Relaxed point defects in ZnMoTeO6 (P21212)

Each is one defect in a periodic cell, named by the atoms that it adds and removes. Nearby atoms may have rearranged, and its site needn't be the most stable one. Unless it was free, the lattice is the bulk crystal's, which may come from another functional.

Te in place of one O atom (Mo8O47Te9Zn8, charge -3, atomic moments summing to 0.9 μB), loosely relaxed in r2SCAN+rVV10:
72
Lattice="0 5.2413 -8.812 0 5.2413 8.812 10.0372 5.2413 0" pbc="T T T"
Zn 0.068 5.233 -8.639
O 4.023 7.029 -7.966
O 6.233 8.818 -7.728
O 1.275 6.214 -7.182
O 8.839 9.601 -6.995
Te 5.008 7.826 -6.57
Mo 7.365 10.428 -6.191
Mo 2.446 5.256 -5.913
O 3.528 6.396 -5.13
O 6.728 9.364 -5.008
Te 0.476 6.128 -3.959
O 9.292 8.75 -3.804
O 5.855 6.728 -3.702
O 4.253 8.987 -3.748
Mo 0.08 2.437 -2.767
Mo 5.052 7.877 -2.703
Mo 9.763 13.487 -2.633
Te 2.525 10.383 -2.261
Te 7.47 5.285 -2.213
Te 7.627 10.596 -2.185
Te 2.561 5.204 -2.147
O 1.383 3.496 -1.927
O 8.669 6.929 -1.874
O 1.456 8.773 -1.853
O 6.349 8.773 -1.798
O 3.79 6.944 -1.737
O 8.552 12.279 -1.683
O 3.646 9.581 -0.955
O 3.735 4.204 -0.902
O 6.451 6.141 -0.868
O 8.649 9.61 -0.901
O 6.363 11.369 -0.944
O 1.564 6.015 -0.746
Zn 2.518 2.58 -0.235
Zn 2.481 7.866 -0.23
Zn 7.52 7.913 -0.223
Zn 7.441 13.012 -0.122
Zn 4.972 5.258 0.227
Zn 4.99 10.479 0.218
Zn 10.035 10.502 0.247
O 8.955 6.952 0.805
O 0.974 8.693 0.818
O 1.134 3.55 0.889
O 6.106 8.754 0.944
O 3.768 6.975 1.02
O 8.86 12.139 1.048
O 3.806 4.279 1.847
O 6.022 6.13 1.773
O 8.816 9.522 1.82
O 3.839 9.594 1.773
O 6.228 11.439 1.823
O 1.145 6.185 1.916
Te 0.047 2.534 2.096
Te 4.903 7.966 2.202
Te 10.025 13.134 2.225
Mo 7.54 10.482 2.736
Mo 2.508 5.239 2.751
O 8.021 6.493 3.505
O 1.854 8.953 3.532
O 1.745 4.07 3.741
O 6.663 9.396 3.721
O 3.32 6.296 3.815
O 8.287 11.59 3.8
O 9.055 9.093 4.88
O 0.788 6.547 4.973
O 5.833 6.763 5.149
O 4.272 8.975 5.091
Mo 5.02 7.874 6.168
O 3.693 6.902 6.979
O 6.344 8.828 7.084
O 1.343 6.162 7.702
O 8.77 9.625 7.72

Te in place of one Zn atom (Mo8O48Te9Zn7, charge +4), loosely relaxed in r2SCAN+rVV10:
72
Lattice="0 5.2413 -8.812 0 5.2413 8.812 10.0372 5.2413 0" pbc="T T T"
Te 0 5.242 -8.429
O 3.872 6.938 -7.801
O 6.17 8.793 -7.792
O 1.155 6.052 -7.023
O 8.886 9.675 -7.021
Te 5.018 7.863 -6.585
Mo 2.585 5.203 -6.024
Mo 7.449 10.517 -6.025
O 1.847 4.014 -5.068
O 8.189 11.706 -5.071
O 3.287 6.33 -4.963
O 6.746 9.394 -4.961
O 0.715 6.658 -3.883
O 9.316 9.065 -3.881
O 5.894 6.768 -3.716
O 4.129 8.968 -3.707
Mo 0.02 7.788 -2.808
Mo 10.016 7.936 -2.808
Mo 5.016 7.866 -2.717
Te 2.54 5.189 -2.209
Te 7.486 5.334 -2.241
Te 2.553 10.387 -2.249
Te 7.498 10.536 -2.208
O 8.662 7.008 -1.91
O 1.377 8.715 -1.911
O 1.319 3.526 -1.814
O 3.773 6.866 -1.797
O 6.267 8.858 -1.798
O 8.72 12.198 -1.812
O 3.681 4.292 -0.96
O 1.424 6.138 -0.982
O 8.615 9.586 -0.981
O 6.358 11.433 -0.957
O 6.439 6.182 -0.927
O 3.597 9.544 -0.929
Zn 2.542 7.79 -0.281
Zn 7.496 7.935 -0.279
Zn 2.605 2.696 -0.188
Zn 7.431 13.028 -0.183
Zn 0.001 5.242 0.08
Zn 5.03 5.243 0.204
Zn 5.005 10.483 0.204
O 9.08 6.904 0.81
O 0.962 8.825 0.813
O 1.165 3.568 0.949
O 8.875 12.16 0.947
O 3.856 6.948 1.005
O 6.184 8.783 1.008
O 3.833 4.311 1.823
O 6.172 6.172 1.832
O 1.182 6.264 1.779
O 8.857 9.463 1.779
O 3.865 9.557 1.832
O 6.203 11.418 1.826
Te 5.019 7.863 2.214
Te 0.073 2.793 2.266
Te 9.965 12.936 2.264
Mo 2.516 5.259 2.684
Mo 7.519 10.465 2.683
O 1.627 4.097 3.619
O 8.409 11.628 3.615
O 3.258 6.281 3.807
O 6.781 9.446 3.812
O 0.737 6.772 5.012
O 9.297 8.955 5.017
O 5.734 6.735 5.149
O 4.306 8.991 5.147
Mo 5.019 7.863 6.205
O 3.603 6.897 7.034
O 6.435 8.827 7.04
O 1.255 6.006 7.95
O 8.777 9.72 7.954

Te in place of one Zn atom (Mo8O48Te9Zn7, charge +2), loosely relaxed in r2SCAN+rVV10:
72
Lattice="0 5.2413 -8.812 0 5.2413 8.812 10.0372 5.2413 0" pbc="T T T"
Te 0.004 5.246 -8.584
O 3.908 6.947 -7.873
O 6.131 8.778 -7.872
O 1.16 6.12 -7.011
O 8.875 9.607 -7.009
Te 5.019 7.862 -6.627
Mo 2.516 5.2 -6.041
Mo 7.519 10.518 -6.038
O 1.706 4.102 -5.02
O 3.246 6.361 -5.035
O 6.788 9.357 -5.032
O 8.33 11.619 -5.021
O 5.767 6.726 -3.779
O 4.262 9.008 -3.774
O 0.839 6.841 -3.74
O 9.196 8.889 -3.742
Mo 0.009 2.595 -2.701
Mo 5.017 7.866 -2.747
Mo 10.025 13.136 -2.702
Te 7.434 5.222 -2.234
Te 2.491 5.266 -2.2
Te 2.601 10.505 -2.232
Te 7.545 10.461 -2.202
O 1.287 3.598 -1.815
O 3.679 6.95 -1.841
O 6.356 8.778 -1.841
O 8.749 12.129 -1.818
O 8.831 6.794 -1.72
O 1.2 8.938 -1.717
O 3.611 4.349 -0.963
O 6.384 6.17 -0.969
O 3.65 9.556 -0.966
O 6.428 11.378 -0.962
O 1.39 6.197 -0.947
O 8.648 9.531 -0.949
Zn 2.601 2.716 -0.198
Zn 2.543 7.849 -0.232
Zn 7.494 7.875 -0.238
Zn 7.438 13.014 -0.202
Zn -0.001 5.244 0.15
Zn 5.013 5.235 0.196
Zn 5.027 10.489 0.196
O 1.141 3.572 0.988
O 3.894 6.934 0.956
O 8.948 6.995 0.978
O 1.102 8.739 0.99
O 6.147 8.792 0.957
O 8.903 12.162 0.981
O 3.827 4.303 1.817
O 6.23 6.186 1.824
O 3.811 9.537 1.829
O 6.212 11.421 1.818
O 1.181 6.203 1.851
O 8.86 9.526 1.85
Te 5.021 7.861 2.18
Te 0.02 2.741 2.266
Te 10.02 12.987 2.266
Mo 2.527 5.239 2.739
Mo 7.509 10.483 2.739
O 1.731 4.113 3.756
O 3.3 6.327 3.793
O 6.738 9.394 3.795
O 8.305 11.608 3.756
O 5.839 6.762 4.901
O 4.192 8.954 4.896
O 0.812 6.736 5.073
O 9.221 8.987 5.065
Mo 5.016 7.861 5.917
O 3.782 6.895 6.897
O 6.251 8.83 6.891
O 1.577 6.268 7.88
O 8.459 9.458 7.868

Te in place of one Zn atom (Mo8O48Te9Zn7, charge +3, atomic moments summing to 0.9 μB), loosely relaxed in r2SCAN+rVV10:
72
Lattice="0 5.2413 -8.812 0 5.2413 8.812 10.0372 5.2413 0" pbc="T T T"
Te 0.001 5.242 -8.509
O 3.892 6.94 -7.848
O 6.149 8.789 -7.843
O 1.15 6.094 -7.012
O 8.893 9.632 -7.011
Te 5.019 7.862 -6.615
Mo 2.544 5.2 -6.036
Mo 7.493 10.522 -6.037
O 1.771 4.056 -5.044
O 3.262 6.344 -5.007
O 6.776 9.379 -5.005
O 8.267 11.665 -5.046
O 5.824 6.746 -3.762
O 0.78 6.758 -3.806
O 4.21 8.982 -3.762
O 9.254 8.967 -3.806
Mo -0.001 2.639 -2.747
Mo -0.001 7.847 -2.748
Mo 5.018 7.864 -2.741
Te 2.513 5.234 -2.209
Te 7.457 5.279 -2.244
Te 2.577 10.45 -2.244
Te 7.523 10.494 -2.208
O 1.304 3.561 -1.802
O 3.712 6.912 -1.834
O 8.769 6.876 -1.802
O 6.323 8.816 -1.833
O 1.261 8.854 -1.797
O 8.732 12.168 -1.801
O 3.649 4.323 -0.972
O 1.405 6.175 -0.968
O 6.398 6.188 -0.965
O 3.633 9.542 -0.962
O 8.632 9.552 -0.969
O 6.388 11.403 -0.97
Zn 2.549 7.824 -0.254
Zn 7.489 7.903 -0.255
Zn 2.599 2.707 -0.197
Zn 7.438 13.02 -0.197
Zn 0 5.242 0.111
Zn 5.02 5.24 0.194
Zn 5.017 10.486 0.194
O 8.992 6.948 0.917
O 1.052 8.776 0.926
O 1.144 3.567 0.968
O 3.883 6.938 0.974
O 6.158 8.791 0.977
O 8.898 12.161 0.965
O 3.824 4.3 1.814
O 1.192 6.233 1.816
O 6.211 6.186 1.827
O 3.829 9.54 1.827
O 8.845 9.487 1.813
O 6.215 11.426 1.815
Te 5.02 7.863 2.197
Te 0.035 2.76 2.261
Te 10.005 12.963 2.264
Mo 2.526 5.247 2.719
Mo 7.509 10.472 2.716
O 1.685 4.115 3.705
O 8.354 11.603 3.7
O 3.294 6.306 3.799
O 6.743 9.416 3.801
O 5.781 6.748 5.035
O 4.256 8.977 5.032
O 0.796 6.755 5.053
O 9.238 8.971 5.053
Mo 5.018 7.864 6.072
O 3.679 6.904 6.971
O 6.356 8.822 6.972
O 1.456 6.157 7.915
O 8.573 9.579 7.923

Te in place of one Zn atom (Mo8O48Te9Zn7, charge +1, atomic moments summing to 0.8 μB), loosely relaxed in r2SCAN+rVV10:
72
Lattice="0 5.2413 -8.812 0 5.2413 8.812 10.0372 5.2413 0" pbc="T T T"
Te -0.001 5.246 -8.575
O 3.913 6.953 -7.89
O 6.121 8.772 -7.891
O 1.136 6.124 -7.015
O 8.889 9.604 -7.02
Te 5.018 7.862 -6.625
Mo 2.504 5.19 -6.056
Mo 7.527 10.53 -6.05
O 3.256 6.376 -5.077
O 6.776 9.345 -5.068
O 1.685 4.084 -5.034
O 8.355 11.636 -5.034
O 5.763 6.719 -3.776
O 4.264 9.012 -3.774
O 0.838 6.833 -3.734
O 9.196 8.902 -3.733
Mo 0.009 2.598 -2.698
Mo 5.016 7.866 -2.749
Mo 10.027 13.134 -2.697
Te 2.487 5.266 -2.2
Te 7.549 10.459 -2.201
O 1.292 3.601 -1.812
O 3.679 6.955 -1.842
O 6.363 8.77 -1.846
O 8.751 12.122 -1.816
O 8.827 6.802 -1.729
O 1.217 8.926 -1.729
O 3.607 4.354 -0.96
O 6.391 6.161 -0.972
O 3.657 9.558 -0.978
O 6.435 11.371 -0.956
O 1.385 6.195 -0.946
O 8.653 9.529 -0.95
Zn 2.586 2.726 -0.172
Zn 2.542 7.856 -0.215
Zn 7.498 7.872 -0.216
Zn 7.453 13.003 -0.175
Zn 5.016 5.236 0.209
Zn 5.022 10.49 0.208
Zn 10.035 10.483 0.185
O 3.898 6.935 0.944
O 6.135 8.788 0.941
O 1.122 3.568 0.999
O 8.923 7.006 1.012
O 1.119 8.725 1.018
O 8.914 12.163 0.994
O 3.824 4.296 1.81
O 6.22 6.192 1.808
O 3.813 9.534 1.805
O 6.205 11.427 1.815
O 1.176 6.179 1.86
O 8.855 9.55 1.855
Te 5.02 7.862 2.18
Te 0.007 2.732 2.302
Te 10.028 12.997 2.298
Mo 2.518 5.221 2.742
Mo 7.518 10.507 2.745
O 1.726 4.103 3.777
O 3.297 6.333 3.781
O 6.743 9.389 3.785
O 8.317 11.625 3.778
O 5.847 6.762 4.888
O 4.188 8.957 4.885
O 0.813 6.74 5.076
O 9.226 8.988 5.07
Mo 5.019 7.863 5.899
Te 2.601 5.269 6.576
Te 7.436 10.455 6.57
O 3.793 6.896 6.88
O 6.247 8.83 6.879
O 8.465 9.439 7.849
O 1.586 6.277 7.869

Te in place of one Mo atom (Mo7O48Te9Zn8, charge -2), loosely relaxed in r2SCAN+rVV10:
72
Lattice="0 5.2413 -8.812 0 5.2413 8.812 10.0372 5.2413 0" pbc="T T T"
Zn 0.003 5.283 -8.648
O 6.097 8.732 -7.904
O 3.817 6.941 -7.762
O 1.175 6.174 -7.005
O 8.905 9.582 -6.964
Te 4.985 7.904 -6.612
Mo 2.514 5.275 -6.076
Mo 7.533 10.488 -6.122
O 1.694 4.151 -5.086
O 6.753 9.346 -5.117
O 8.226 11.648 -5.081
O 3.2 6.402 -4.993
O 5.857 6.681 -3.9
O 9.221 8.941 -3.848
O 4.373 8.945 -3.693
O 0.704 6.527 -3.283
Mo 0.002 2.613 -2.814
Mo 5.123 7.721 -2.747
Te 2.387 5.327 -2.28
Te 0.004 7.87 -2.165
Te 2.628 10.458 -2.219
Te 7.408 10.507 -2.211
O 1.849 8.709 -2.075
O 8.211 12.239 -2.02
O 1.249 3.586 -1.858
O 3.761 6.856 -1.864
O 8.781 6.894 -1.861
O 6.336 8.682 -1.757
O 3.651 4.294 -1.095
O 6.38 6.19 -1.096
O 8.628 9.621 -1.002
O 6.314 11.288 -0.859
O 3.696 9.679 -0.845
O 1.576 6.048 -0.728
Zn 2.533 2.682 -0.276
Zn 7.506 7.81 -0.277
Zn 2.619 7.927 -0.276
Zn 7.416 13.033 -0.265
Zn 5.014 5.243 0.01
Zn 10.027 10.442 0.162
Zn 5.015 10.479 0.321
O 1.119 3.515 0.935
O 3.936 6.992 0.913
O 8.915 6.969 0.939
O 1.13 8.763 0.877
O 8.904 12.199 0.891
O 6.214 8.78 1.042
O 3.829 4.343 1.745
O 6.208 6.137 1.748
O 1.137 6.144 1.845
O 8.864 9.548 1.819
O 3.867 9.543 1.909
O 6.178 11.425 1.903
Te 0.003 7.863 2.124
Te 0.001 2.621 2.192
Te 5.054 7.819 2.201
Mo 2.505 5.237 2.687
Mo 7.528 10.457 2.742
O 1.809 4.076 3.724
O 3.289 6.374 3.694
O 8.348 11.575 3.737
O 6.83 9.329 3.818
O 4.179 9.034 4.917
O 0.823 6.774 4.959
O 5.658 6.767 5.129
O 9.319 9.184 5.513
Mo 4.91 7.996 6.072
Te 7.639 10.398 6.536
O 6.276 8.862 6.948
O 3.69 7.043 7.063
O 1.386 6.092 7.785
O 8.455 9.676 8.084

Te in place of one Mo atom (Mo7O48Te9Zn8, charge -1, atomic moments summing to 0.9 μB), loosely relaxed in r2SCAN+rVV10:
72
Lattice="0 5.2413 -8.812 0 5.2413 8.812 10.0372 5.2413 0" pbc="T T T"
Zn 0.027 5.258 -8.624
O 6.136 8.754 -7.885
O 3.874 6.949 -7.824
O 1.194 6.181 -6.979
O 8.858 9.554 -6.972
Te 5.018 7.874 -6.622
Mo 2.513 5.257 -6.053
Mo 7.523 10.482 -6.089
O 6.749 9.347 -5.071
O 1.741 4.123 -5.036
O 3.293 6.369 -5.019
O 8.257 11.617 -5.046
O 5.792 6.705 -3.813
O 4.286 8.982 -3.757
O 9.234 8.958 -3.805
O 0.816 6.612 -3.735
Mo -0.001 2.618 -2.769
Mo 5.032 7.813 -2.752
Te 10.036 13.104 -2.684
Te 2.463 5.271 -2.214
Te 2.568 10.505 -2.19
Te 7.468 10.458 -2.19
O 1.545 8.83 -1.854
O 1.279 3.583 -1.842
O 3.705 6.918 -1.829
O 8.757 6.895 -1.839
O 6.32 8.705 -1.79
O 8.495 12.13 -1.85
O 3.609 4.342 -0.969
O 6.425 6.139 -0.972
O 8.618 9.542 -0.958
O 1.41 6.134 -0.888
O 3.688 9.631 -0.925
O 6.345 11.333 -0.93
Zn 2.52 2.654 -0.22
Zn 7.514 7.827 -0.22
Zn 2.526 7.899 -0.235
Zn 7.51 13.066 -0.236
Zn 5.018 5.24 0.147
Zn 10.007 10.465 0.188
Zn 5.018 10.482 0.261
O 3.898 6.969 0.927
O 1.113 8.779 0.937
O 8.921 12.186 0.939
O 1.114 3.539 0.955
O 8.921 6.944 0.954
O 6.159 8.773 0.985
O 3.839 4.32 1.803
O 1.177 6.17 1.838
O 6.196 6.16 1.802
O 8.841 9.542 1.836
O 6.206 11.414 1.849
O 3.829 9.549 1.851
Te -0.001 2.62 2.202
Te 5.016 7.848 2.19
Te -0.001 7.862 2.177
Mo 2.511 5.239 2.721
Mo 7.522 10.466 2.76
O 3.285 6.374 3.739
O 1.778 4.104 3.765
O 6.739 9.355 3.793
O 8.294 11.599 3.778
O 0.799 6.76 5.007
O 4.24 9.015 5.002
O 5.745 6.736 5.053
O 9.217 9.118 5.081
Mo 5.004 7.907 6.06
Te 7.573 10.451 6.597
O 3.716 7.016 7.024
O 6.332 8.802 6.981
O 1.416 6.18 7.852
O 8.622 9.587 7.927

Mo in place of one O atom (Mo9O47Te8Zn8, charge +2, atomic moments summing to 1.8 μB), loosely relaxed in r2SCAN+rVV10:
72
Lattice="0 5.2413 -8.812 0 5.2413 8.812 10.0372 5.2413 0" pbc="T T T"
O 6.006 8.795 -7.874
O 3.953 6.82 -7.736
O 1.208 6.202 -7.006
O 8.902 9.652 -6.925
Te 5.02 7.888 -6.523
Mo 2.51 5.293 -6.053
Mo 7.567 10.508 -5.908
O 1.662 4.187 -5.051
O 3.279 6.389 -4.995
O 6.58 9.402 -5.041
O 8.256 11.622 -4.831
O 9.038 9.101 -4.082
O 0.792 6.741 -3.775
O 5.805 6.764 -3.767
O 4.224 9 -3.602
Mo 9.947 7.763 -3.419
Mo 5.046 7.826 -2.664
Mo 10.029 13.061 -2.724
O 1.187 3.6 -2.265
Te 2.456 5.213 -2.296
Te 2.493 10.44 -2.189
O 8.856 6.854 -2.059
Te 7.535 10.411 -2.115
O 1.29 8.792 -1.806
O 3.757 6.885 -1.742
O 6.384 8.717 -1.689
O 8.764 12.086 -1.743
O 3.537 4.248 -1.022
O 1.399 6.118 -0.99
O 6.375 6.085 -0.955
Mo 0.03 2.658 -0.863
O 3.55 9.592 -0.86
O 8.752 9.542 -0.849
O 6.486 11.311 -0.807
Zn 2.845 2.567 -0.178
Zn 2.582 7.812 -0.194
Zn 7.43 13.113 -0.158
Zn 7.156 7.618 0.042
Zn 9.884 10.867 0.145
Zn 4.928 5.199 0.207
Zn 0.023 10.328 0.219
Zn 5.016 10.431 0.262
O 8.967 7.072 0.723
O 1.161 8.789 0.9
O 3.951 6.891 1.044
O 8.871 12.337 1.012
O 6.062 8.837 1.053
O 3.604 4.221 1.712
O 1.218 6.207 1.762
O 6.42 6.286 1.849
O 3.796 9.478 1.924
O 8.872 9.742 1.866
Te 0.127 2.763 2.05
O 6.332 11.577 2.022
Te 0.049 7.97 2.192
Te 5.003 7.871 2.315
Mo 2.509 5.298 2.754
Mo 7.66 10.644 2.908
O 1.691 4.099 3.681
O 3.497 6.244 3.783
O 6.867 9.484 3.863
O 8.52 11.72 3.991
O 1.076 6.662 4.704
O 4.241 8.924 4.978
O 5.824 6.709 5.093
O 9.23 8.965 5.108
Mo 4.998 7.839 6.056
Te 7.51 10.398 6.615
O 3.719 6.869 7.007
O 6.31 8.764 6.999
O 1.36 6.193 7.923
O 8.6 9.545 7.909

Mo in place of one O atom (Mo9O47Te8Zn8, charge +4), loosely relaxed in r2SCAN+rVV10:
72
Lattice="0 5.2413 -8.812 0 5.2413 8.812 10.0372 5.2413 0" pbc="T T T"
O 6.043 8.787 -7.804
O 3.9 6.839 -7.738
O 8.786 9.528 -6.988
O 1.126 6.044 -6.911
Te 5.008 7.815 -6.519
Mo 7.505 10.441 -5.967
Mo 2.374 5.116 -5.926
O 3.182 6.248 -4.959
O 6.516 9.457 -4.97
O 8.255 11.567 -4.935
O 1.546 4.019 -4.826
O 9.041 9.037 -4.131
O 5.764 6.871 -3.772
O 0.782 6.804 -3.733
Mo 0.234 2.777 -3.466
O 4.141 9.097 -3.493
Mo 10.014 13.174 -2.751
Mo 5.069 7.926 -2.628
Te 7.316 10.713 -2.386
Te 2.605 5.367 -2.22
O 9.013 6.966 -2.241
O 1.412 3.551 -2.093
Te 2.517 10.457 -2.128
O 8.649 12.191 -1.893
O 1.298 8.882 -1.785
O 3.786 6.956 -1.685
O 6.386 8.86 -1.714
O 3.73 4.334 -1.041
O 6.457 6.198 -1.03
Mo 0.04 2.649 -0.892
O 1.469 6.17 -0.939
O 9.134 9.382 -0.86
O 6.451 11.411 -0.866
O 3.534 9.648 -0.766
Zn 7.443 13.19 -0.189
Zn 2.917 2.77 -0.088
Zn 2.576 7.858 -0.094
Zn 7.137 7.648 0.097
Zn 9.991 10.813 0.173
Zn 5.047 5.246 0.265
Zn 0.033 10.261 0.252
Zn 5.031 10.497 0.294
O 9.007 7.004 0.609
O 8.863 12.264 0.85
O 1.12 8.736 0.994
O 3.947 6.88 1.052
O 6.042 8.861 1.114
O 3.582 4.197 1.688
O 8.838 9.564 1.75
O 1.168 6.124 1.776
O 6.396 6.262 1.775
O 6.186 11.447 1.927
O 3.686 9.383 2.032
Te 0.125 2.686 2.063
Te 9.953 13.08 2.171
Te 4.969 7.833 2.351
Mo 2.491 5.241 2.761
Mo 7.512 10.406 2.758
O 1.686 4.015 3.665
O 8.321 11.539 3.741
O 3.469 6.193 3.801
O 6.783 9.303 3.842
O 0.981 6.633 4.624
O 4.26 8.849 5.015
O 9.274 9.034 5.001
O 5.956 6.601 5.331
Mo 5.026 7.897 6.179
Te 7.586 10.533 6.526
O 6.327 8.877 7.008
O 3.761 6.961 7.101
O 8.675 9.615 7.781
O 1.332 6.321 7.973

Mo in place of one O atom (Mo9O47Te8Zn8, charge +6), loosely relaxed in r2SCAN+rVV10:
72
Lattice="0 5.2413 -8.812 0 5.2413 8.812 10.0372 5.2413 0" pbc="T T T"
Zn 10.019 10.471 -8.634
O 6.433 8.726 -7.476
O 3.37 6.963 -7.328
O 8.991 9.689 -6.816
Te 4.985 7.863 -6.409
Mo 2.851 5.445 -6.177
Mo 7.261 10.17 -6.203
O 1.501 4.528 -5.352
O 8.205 11.409 -5.145
Mo 0.001 5.761 -4.996
O 6.518 9.336 -4.921
O 3.696 6.034 -4.845
O 9.493 9.398 -3.914
O 0.704 6.746 -3.798
O 4.104 8.794 -3.787
O 5.948 6.75 -3.487
Mo 9.993 7.992 -2.856
Mo 4.956 7.904 -2.62
Te 7.365 5.403 -2.363
Mo 9.74 13.584 -2.447
Te 7.506 10.489 -2.266
Te 2.566 5.206 -2.178
Te 2.606 10.512 -2.152
O 8.6 7.07 -2.076
O 1.413 8.736 -2.055
O 8.779 12.122 -1.967
O 1.297 3.419 -1.867
O 3.815 6.761 -1.703
O 6.227 8.908 -1.724
O 8.665 9.546 -1.064
O 3.65 4.222 -0.953
O 3.695 9.392 -1.032
O 6.471 11.4 -0.951
O 1.469 6.109 -0.946
O 6.568 6.122 -0.82
Zn 2.498 2.579 -0.242
Zn 2.493 7.796 -0.192
Zn 7.615 7.874 -0.221
Zn 7.368 12.981 -0.139
Zn 5.22 10.169 0.015
Zn 10.001 10.546 0.028
Zn 4.896 5.411 0.056
O 9.154 6.991 0.768
O 1.033 8.775 0.769
O 8.913 12.193 0.827
O 1.2 3.645 0.862
O 3.889 6.907 1.025
O 6.223 8.719 1.068
O 1.237 6.189 1.705
O 5.927 11.365 1.704
O 4.014 4.267 1.775
O 6.185 6.146 1.848
O 3.784 9.415 1.781
O 8.871 9.528 1.831
Te 0.043 2.807 2.054
Te 0.063 7.779 2.07
Te 5.025 7.799 2.278
Mo 2.543 5.193 2.585
Mo 7.362 10.47 2.601
O 1.663 4.014 3.49
O 8.046 11.708 3.536
O 3.237 6.228 3.732
O 6.656 9.454 3.759
O 9.222 8.993 4.899
O 0.666 6.832 4.967
O 5.816 6.739 5.18
O 4.188 8.862 5.162
Mo 5.047 7.848 6.227
O 6.384 8.842 7.109
O 3.816 6.835 7.247
O 8.898 9.594 7.514
O 1.502 6.027 8.01

Mo in place of one O atom (Mo9O47Te8Zn8, charge +8), loosely relaxed in r2SCAN+rVV10:
72
Lattice="0 5.2413 -8.812 0 5.2413 8.812 10.0372 5.2413 0" pbc="T T T"
Zn 0.017 5.243 -8.589
O 3.855 6.84 -7.555
O 6.154 8.96 -7.607
O 8.676 9.434 -7.394
O 1.324 6.251 -7.234
Te 5.014 7.9 -6.377
Mo 7.414 10.23 -6.363
Mo 2.603 5.545 -6.19
O 8.857 11.023 -5.244
O 6.793 9.338 -5.065
O 1.328 4.634 -5.033
O 3.222 6.56 -4.974
Mo 9.915 10.244 -4.012
O 8.991 8.83 -3.77
O 4.248 8.955 -3.666
O 5.889 6.692 -3.646
O 9.702 11.642 -2.757
Mo 5.042 7.829 -2.661
Mo 9.882 13.531 -2.461
Mo 0.261 2.176 -2.414
O 0.973 3.924 -2.341
Te 7.321 5.273 -2.325
Te 2.779 10.539 -2.279
O 1.518 8.713 -2.243
Te 2.604 5.372 -2.123
O 8.63 6.926 -2.024
Te 7.27 10.404 -2.046
O 3.831 6.932 -1.64
O 6.227 8.832 -1.635
O 3.678 4.295 -0.983
O 6.472 6.129 -0.874
O 8.478 9.625 -0.858
O 6.27 11.484 -0.858
O 1.56 6.175 -0.802
O 3.546 9.653 -0.819
Zn 0.015 5.218 0.039
Zn 2.628 7.852 -0.037
Zn 7.443 7.912 -0.009
Zn 2.773 2.855 0.118
Zn 7.271 12.981 0.068
Zn 4.939 5.347 0.222
Zn 5.002 10.47 0.359
O 8.975 12.154 0.609
O 1.034 3.545 0.68
O 1.07 8.783 0.735
O 8.96 6.915 0.798
O 3.982 6.912 1.138
O 6.056 8.894 1.155
O 3.763 4.203 1.783
O 1.194 6.205 1.783
O 8.774 9.485 1.764
Te -0.001 7.765 1.946
O 6.253 11.593 1.875
O 6.419 6.395 2.005
Te 10 7.96 2.018
O 3.651 9.462 2.053
Te 5.016 7.893 2.429
Mo 2.522 5.288 2.731
Mo 7.493 10.445 2.744
O 1.71 4.141 3.676
O 8.394 11.532 3.676
O 3.297 6.324 3.845
O 6.732 9.416 3.882
O 0.727 6.761 4.937
O 9.404 8.926 4.887
O 5.651 6.746 5.234
O 4.235 9.049 5.156
Mo 4.958 7.94 6.232
O 6.383 8.802 7.131
O 3.584 7.017 7.183
O 1.173 6.182 7.507
O 8.893 9.387 7.484

Mo in place of one O atom (Mo9O47Te8Zn8, charge -2), loosely relaxed in r2SCAN+rVV10:
72
Lattice="0 5.2413 -8.812 0 5.2413 8.812 10.0372 5.2413 0" pbc="T T T"
O 6.18 8.7 -7.88
O 3.83 6.92 -7.768
O 8.953 9.646 -6.881
Te 5.086 7.842 -6.564
Mo 2.373 5.58 -6.28
Mo 7.477 10.449 -5.931
O 1.557 4.315 -5.152
O 3.06 6.597 -5.112
O 6.817 9.099 -5.071
Mo 9.908 10.661 -5.149
O 8.105 11.469 -4.524
O 4.355 9.066 -3.769
O 5.743 6.665 -3.745
O 9.395 9.093 -3.734
O 0.544 6.594 -3.621
Mo 0.018 2.635 -2.661
Mo 5.025 7.87 -2.747
Mo 9.943 13.148 -2.613
Te 2.505 5.303 -2.197
Te 7.501 10.435 -2.158
O 8.649 6.894 -2.005
O 3.653 7.006 -1.874
O 1.364 8.831 -1.912
O 1.353 3.584 -1.768
O 8.594 12.104 -1.788
O 6.329 8.641 -1.728
O 3.77 4.414 -1.075
O 1.375 6.242 -0.987
O 8.716 9.493 -1.016
O 3.627 9.607 -0.974
O 6.535 6.012 -0.876
O 6.369 11.291 -0.89
Zn 2.609 2.772 -0.169
Zn 2.5 7.913 -0.192
Zn 7.458 12.978 -0.222
Zn 7.572 7.858 -0.034
Zn 9.967 15.626 0.064
Zn 0.055 5.159 0.263
Zn 5.091 5.25 0.273
Zn 4.976 10.425 0.289
O 9.201 6.901 0.576
O 3.955 6.956 0.821
O 1.732 4.148 0.888
O 1.079 8.859 0.89
O 8.917 12.273 0.893
O 6.068 8.791 0.976
O 8.675 9.576 1.608
O 1.086 6.258 1.767
O 3.697 9.526 1.825
O 6.193 11.383 1.827
O 4.113 4.349 1.919
O 6.347 6.305 1.89
Te 0.287 2.197 2.156
Te 0.021 7.824 2.174
Te 4.873 7.91 2.209
Mo 2.464 5.097 2.503
Mo 7.522 10.379 2.694
O 3.116 6.448 3.412
O 1.805 4.068 3.693
O 6.764 9.226 3.739
O 8.389 11.482 3.703
O 5.544 6.673 5.042
O 9.221 8.89 5.015
O 4.188 9.036 4.982
O 0.846 6.793 5.126
Mo 4.931 7.916 6.036
Te 7.506 10.44 6.533
Te 2.521 5.288 6.6
O 6.352 8.712 6.918
O 3.643 7.028 7.043
O 8.738 9.437 7.646
O 1.39 6.148 7.871
